Relaxed structures: Fm-3m TiN(100) on R-3m RbTmO2(10-14)

11 cells of TiN(100) on 4 of RbTmO2(10-14), with [013] along [1-210]; the film is strained by +4.6% and −0.1% in the plane and −0.7% along its normal. The learned potential PET-MAD placed the film on the substrate, for up to three pairs of terminations. DFT then relaxed up to 6 Å on each side of the interface, with the rest of the substrate held and the rest of the film rigid, and the same atoms of each slab alone.

The interface (66 N, 64 O, 32 Rb, 66 Ti and 32 Tm atoms), relaxed in r2SCAN+rVV10:
260
Lattice="-6.8065 0 0 -3.4033 -15.1234 0 0 0 44.8" pbc="T T F"
Rb -8.501 -10.831 6.604
Rb -5.098 -10.831 6.604
Rb -5.098 -3.27 6.604
Rb -1.694 -3.27 6.604
O -6.809 -8.5 6.919
O -3.406 -8.5 6.919
O -6.809 -0.938 6.919
O -3.406 -0.938 6.919
Tm -8.509 -14.662 7.194
Tm -5.106 -14.662 7.194
Tm -5.106 -7.1 7.194
Tm -1.703 -7.1 7.194
O -6.808 -13.091 7.302
O -3.405 -13.091 7.302
O -6.808 -5.53 7.302
O -3.405 -5.53 7.302
O -8.509 -14.492 9.379
O -5.105 -14.492 9.379
O -5.105 -6.93 9.379
O -1.702 -6.93 9.379
Tm -6.807 -12.94 9.586
Tm -3.404 -12.94 9.586
Rb -6.804 -9.276 9.587
Rb -3.401 -9.276 9.587
Tm -6.807 -5.379 9.586
Tm -3.404 -5.379 9.586
Rb -6.804 -1.714 9.587
Rb -3.401 -1.714 9.587
O -8.509 -11.488 9.875
O -5.106 -11.488 9.875
O -5.106 -3.926 9.875
O -1.703 -3.926 9.875
O -6.806 -12.91 11.941
O -3.403 -12.91 11.941
O -6.806 -5.348 11.941
O -3.403 -5.348 11.941
Tm -8.508 -11.439 12.196
Tm -5.105 -11.439 12.196
Rb -8.508 -7.658 12.196
Rb -5.105 -7.658 12.196
Tm -5.105 -3.878 12.196
Tm -1.702 -3.878 12.196
Rb -5.105 -0.097 12.196
Rb -1.702 -0.097 12.196
O -6.806 -9.969 12.452
O -3.403 -9.969 12.452
O -6.806 -2.407 12.452
O -3.403 -2.407 12.452
O -8.508 -11.378 14.458
O -5.105 -11.378 14.458
O -5.105 -3.816 14.458
O -1.702 -3.816 14.458
Rb -6.807 -13.688 14.714
Rb -3.403 -13.688 14.714
Tm -6.806 -9.908 14.714
Tm -3.403 -9.908 14.714
Rb -6.806 -6.127 14.714
Rb -3.403 -6.127 14.714
Tm -6.806 -2.346 14.714
Tm -3.403 -2.346 14.714
O -8.508 -8.437 14.97
O -5.105 -8.437 14.97
O -5.105 -0.876 14.97
O -1.702 -0.876 14.97
O -6.806 -9.846 16.977
O -3.403 -9.846 16.977
O -6.806 -2.284 16.977
O -3.403 -2.284 16.977
Rb -8.508 -12.157 17.232
Rb -5.105 -12.157 17.232
Tm -8.508 -8.376 17.232
Tm -5.105 -8.376 17.232
Rb -5.105 -4.595 17.232
Rb -1.702 -4.595 17.232
Tm -5.105 -0.814 17.232
Tm -1.702 -0.814 17.232
O -6.806 -14.467 17.488
O -3.403 -14.467 17.488
O -6.806 -6.906 17.488
O -3.403 -6.906 17.488
O -8.508 -8.315 19.495
O -5.105 -8.315 19.495
O -5.105 -0.753 19.495
O -1.702 -0.753 19.495
Tm -6.806 -14.406 19.75
Tm -3.403 -14.406 19.75
Rb -6.806 -10.625 19.75
Rb -3.403 -10.625 19.75
Tm -6.807 -6.844 19.75
Tm -3.403 -6.844 19.75
Rb -6.806 -3.063 19.75
Rb -3.403 -3.063 19.75
O -8.508 -12.936 20.006
O -5.105 -12.936 20.006
O -5.105 -5.374 20.006
O -1.702 -5.374 20.006
O -6.788 -14.318 22.017
O -3.392 -14.314 22.019
O -6.823 -6.778 22.018
O -3.393 -6.785 22.017
Rb -1.698 -1.531 22.245
Tm -8.477 -12.87 22.271
Tm -5.093 -12.872 22.285
Rb -8.495 -9.072 22.34
Tm -5.098 -5.312 22.273
Tm -1.718 -5.3 22.259
Rb -5.113 -1.498 22.322
Rb -5.11 -9.071 22.367
O -6.786 -3.839 22.544
O -3.435 -3.813 22.533
O -6.771 -11.387 22.601
O -3.381 -11.365 22.641
O -8.481 -12.873 24.457
O -5.072 -5.251 24.471
O -1.736 -5.221 24.476
O -5.049 -12.812 24.552
Tm -6.839 -3.833 24.736
Rb -6.804 -15.106 24.817
Tm -3.318 -11.483 24.82
Rb -6.87 -7.459 24.834
Rb -3.435 -7.439 24.842
Tm -3.385 -3.74 24.786
O -1.728 -2.384 24.797
Tm -6.757 -11.438 24.891
Rb -0.03 -0.008 24.858
O -5.333 -9.787 25.312
O -5.222 -2.454 25.335
O -8.502 -10.209 25.366
Ti -5.505 -9.444 27.325
N -6.561 -11.577 27.369
N -6.275 -4.679 27.438
N -3.41 -3.326 27.439
Ti -5.362 -2.452 27.383
N -5.331 -14.363 27.503
N -9.433 -12.992 27.468
Ti -8.442 -10.523 27.471
N -3.648 -10.105 27.524
N -7.711 -8.671 27.541
N -4.957 -7.408 27.464
N -2.205 -6.031 27.539
N -4.668 -0.509 27.501
Ti -4.612 -12.459 27.649
N -0.616 -1.901 27.559
Ti -7.453 -13.646 27.692
Ti -7.024 -6.741 27.749
Ti -4.279 -5.391 27.673
Ti -1.437 -4.025 27.691
Ti -2.58 -1.233 27.693
Ti -10.11 -15.022 27.769
Ti -2.939 -7.998 27.761
N -7.326 -13.592 29.63
Ti -9.303 -12.816 29.627
N -4.534 -12.231 29.61
Ti -6.526 -11.468 29.591
N -8.522 -10.817 29.572
Ti -3.736 -10.194 29.622
N -5.714 -9.469 29.557
N -4.217 -5.354 29.632
Ti -6.179 -4.571 29.639
N -1.424 -3.971 29.64
Ti -3.472 -3.296 29.637
N -5.427 -2.588 29.58
N -2.647 -1.23 29.639
N -10.095 -14.977 29.683
Ti -5.315 -14.269 29.668
Ti -7.72 -8.836 29.662
N -2.949 -8.08 29.673
Ti -4.996 -7.455 29.659
N -6.987 -6.711 29.67
Ti -2.195 -5.984 29.686
Ti -0.61 -1.975 29.667
Ti -4.691 -0.595 29.664
Ti -10.079 -14.964 31.725
Ti -7.314 -13.594 31.693
N -9.308 -12.888 31.731
Ti -4.518 -12.222 31.687
N -6.518 -11.519 31.716
Ti -8.512 -10.822 31.691
N -3.733 -10.156 31.731
Ti -5.731 -9.464 31.716
N -7.748 -8.781 31.748
Ti -2.966 -8.08 31.72
Ti -6.979 -6.731 31.717
Ti -4.218 -5.345 31.699
N -6.21 -4.646 31.738
Ti -1.412 -3.973 31.708
N -3.426 -3.278 31.737
Ti -5.421 -2.575 31.722
Ti -2.659 -1.21 31.706
N -5.292 -14.277 31.755
N -4.974 -7.412 31.752
N -2.19 -6.025 31.764
N -0.641 -1.906 31.753
N -4.668 -0.532 31.753
N -10.077 -14.963 33.805
Ti -5.285 -14.277 33.83
N -7.292 -13.588 33.805
Ti -9.307 -12.902 33.83
N -4.508 -12.213 33.805
Ti -6.522 -11.527 33.83
N -8.53 -10.839 33.805
Ti -3.738 -10.152 33.83
N -5.745 -9.464 33.805
Ti -7.76 -8.778 33.83
N -2.961 -8.089 33.805
Ti -4.975 -7.403 33.83
N -6.983 -6.714 33.805
Ti -2.191 -6.028 33.83
N -4.199 -5.339 33.805
Ti -6.213 -4.653 33.83
N -1.414 -3.964 33.805
Ti -3.428 -3.278 33.83
N -5.436 -2.589 33.805
Ti -0.644 -1.903 33.83
N -2.652 -1.215 33.805
Ti -4.666 -0.528 33.83
Ti -10.08 -14.964 35.898
N -5.282 -14.277 35.918
Ti -7.295 -13.59 35.898
N -9.304 -12.902 35.918
Ti -4.511 -12.215 35.898
N -6.52 -11.527 35.918
Ti -8.533 -10.84 35.898
N -3.735 -10.152 35.918
Ti -5.748 -9.465 35.898
N -7.757 -8.777 35.918
Ti -2.964 -8.09 35.898
N -4.973 -7.402 35.918
Ti -6.986 -6.715 35.898
N -2.188 -6.027 35.918
Ti -4.201 -5.34 35.898
N -6.21 -4.653 35.918
Ti -1.417 -3.966 35.898
N -3.426 -3.278 35.918
Ti -5.439 -2.591 35.898
N -0.641 -1.903 35.918
Ti -2.654 -1.216 35.898
N -4.663 -0.528 35.918
Ti -5.282 -14.278 37.878
Ti -9.305 -12.904 37.878
Ti -6.52 -11.529 37.878
Ti -3.736 -10.154 37.878
Ti -7.758 -8.779 37.878
Ti -4.973 -7.404 37.878
Ti -2.189 -6.029 37.878
Ti -6.211 -4.654 37.878
Ti -3.426 -3.28 37.878
Ti -0.642 -1.905 37.878
Ti -4.664 -0.53 37.878
N -10.075 -14.962 38.039
N -7.291 -13.587 38.039
N -4.506 -12.212 38.039
N -8.528 -10.837 38.039
N -5.744 -9.462 38.039
N -2.959 -8.087 38.039
N -6.981 -6.713 38.039
N -4.197 -5.338 38.039
N -1.412 -3.963 38.039
N -5.434 -2.588 38.039
N -2.65 -1.213 38.039

The strained slab of Fm-3m TiN(100) alone (66 N and 66 Ti atoms), relaxed in r2SCAN+rVV10:
132
Lattice="-6.8065 0 0 -3.4033 -15.1234 0 0 0 24" pbc="T T F"
N -5.261 -14.237 6.738
N -9.284 -12.863 6.738
N -6.499 -11.488 6.738
N -3.715 -10.113 6.738
N -7.737 -8.738 6.738
N -4.952 -7.363 6.738
N -2.168 -5.988 6.738
N -6.19 -4.614 6.738
N -3.405 -3.239 6.738
N -0.621 -1.864 6.738
N -4.643 -0.489 6.738
Ti -10.057 -14.926 6.894
Ti -7.273 -13.551 6.894
Ti -4.489 -12.176 6.894
Ti -8.511 -10.801 6.894
Ti -5.726 -9.426 6.894
Ti -2.942 -8.051 6.894
Ti -6.964 -6.676 6.894
Ti -4.179 -5.302 6.894
Ti -1.395 -3.927 6.894
Ti -5.417 -2.552 6.894
Ti -2.632 -1.177 6.894
N -10.057 -14.925 8.85
N -7.273 -13.55 8.85
N -4.488 -12.175 8.85
N -8.51 -10.8 8.85
N -5.726 -9.425 8.85
N -2.941 -8.051 8.85
N -6.963 -6.676 8.85
N -4.179 -5.301 8.85
N -1.394 -3.926 8.85
N -5.416 -2.551 8.85
N -2.632 -1.176 8.85
Ti -5.262 -14.237 8.887
Ti -9.284 -12.862 8.887
Ti -6.499 -11.488 8.887
Ti -3.715 -10.113 8.887
Ti -7.737 -8.738 8.887
Ti -4.952 -7.363 8.887
Ti -2.168 -5.988 8.887
Ti -6.19 -4.613 8.887
Ti -3.405 -3.238 8.887
Ti -0.621 -1.863 8.887
Ti -4.643 -0.489 8.887
Ti -10.057 -14.925 10.935
Ti -7.273 -13.55 10.935
Ti -4.488 -12.175 10.935
Ti -8.51 -10.8 10.935
Ti -5.726 -9.425 10.935
Ti -2.941 -8.05 10.935
Ti -6.963 -6.676 10.935
Ti -4.179 -5.301 10.935
Ti -1.394 -3.926 10.935
Ti -5.416 -2.551 10.935
Ti -2.632 -1.176 10.935
N -5.262 -14.237 10.979
N -9.284 -12.862 10.979
N -6.499 -11.487 10.979
N -3.715 -10.112 10.979
N -7.737 -8.738 10.979
N -4.952 -7.363 10.979
N -2.168 -5.988 10.979
N -6.19 -4.613 10.979
N -3.405 -3.238 10.979
N -0.621 -1.863 10.979
N -4.643 -0.488 10.979
N -10.055 -14.923 13.034
N -7.271 -13.549 13.034
N -4.486 -12.174 13.034
N -8.508 -10.799 13.034
N -5.724 -9.424 13.034
N -2.939 -8.049 13.034
N -6.961 -6.674 13.034
N -4.177 -5.299 13.034
N -1.392 -3.925 13.034
N -5.414 -2.55 13.034
N -2.63 -1.175 13.034
Ti -5.263 -14.237 13.059
Ti -9.285 -12.862 13.059
Ti -6.501 -11.488 13.059
Ti -3.716 -10.113 13.059
Ti -7.738 -8.738 13.059
Ti -4.954 -7.363 13.059
Ti -2.169 -5.988 13.059
Ti -6.191 -4.613 13.059
Ti -3.407 -3.238 13.059
Ti -0.622 -1.864 13.059
Ti -4.644 -0.489 13.059
Ti -10.058 -14.925 15.127
N -5.261 -14.237 15.147
Ti -7.274 -13.55 15.127
N -9.283 -12.862 15.147
Ti -4.489 -12.175 15.127
N -6.498 -11.487 15.147
Ti -8.511 -10.8 15.127
N -3.714 -10.112 15.147
Ti -5.726 -9.425 15.127
N -7.736 -8.738 15.147
Ti -2.942 -8.05 15.127
N -4.951 -7.363 15.147
Ti -6.964 -6.676 15.127
N -2.167 -5.988 15.147
Ti -4.18 -5.301 15.127
N -6.189 -4.613 15.147
Ti -1.395 -3.926 15.127
N -3.404 -3.238 15.147
Ti -5.417 -2.551 15.127
N -0.62 -1.863 15.147
Ti -2.633 -1.176 15.127
N -4.642 -0.488 15.147
Ti -5.261 -14.239 17.107
Ti -9.283 -12.864 17.107
Ti -6.499 -11.489 17.107
Ti -3.714 -10.114 17.107
Ti -7.736 -8.739 17.107
Ti -4.952 -7.364 17.107
Ti -2.167 -5.99 17.107
Ti -6.189 -4.615 17.107
Ti -3.405 -3.24 17.107
Ti -0.62 -1.865 17.107
Ti -4.642 -0.49 17.107
N -10.054 -14.922 17.268
N -7.269 -13.547 17.268
N -4.485 -12.172 17.268
N -8.507 -10.797 17.268
N -5.722 -9.423 17.268
N -2.938 -8.048 17.268
N -6.96 -6.673 17.268
N -4.175 -5.298 17.268
N -1.391 -3.923 17.268
N -5.413 -2.548 17.268
N -2.628 -1.173 17.268
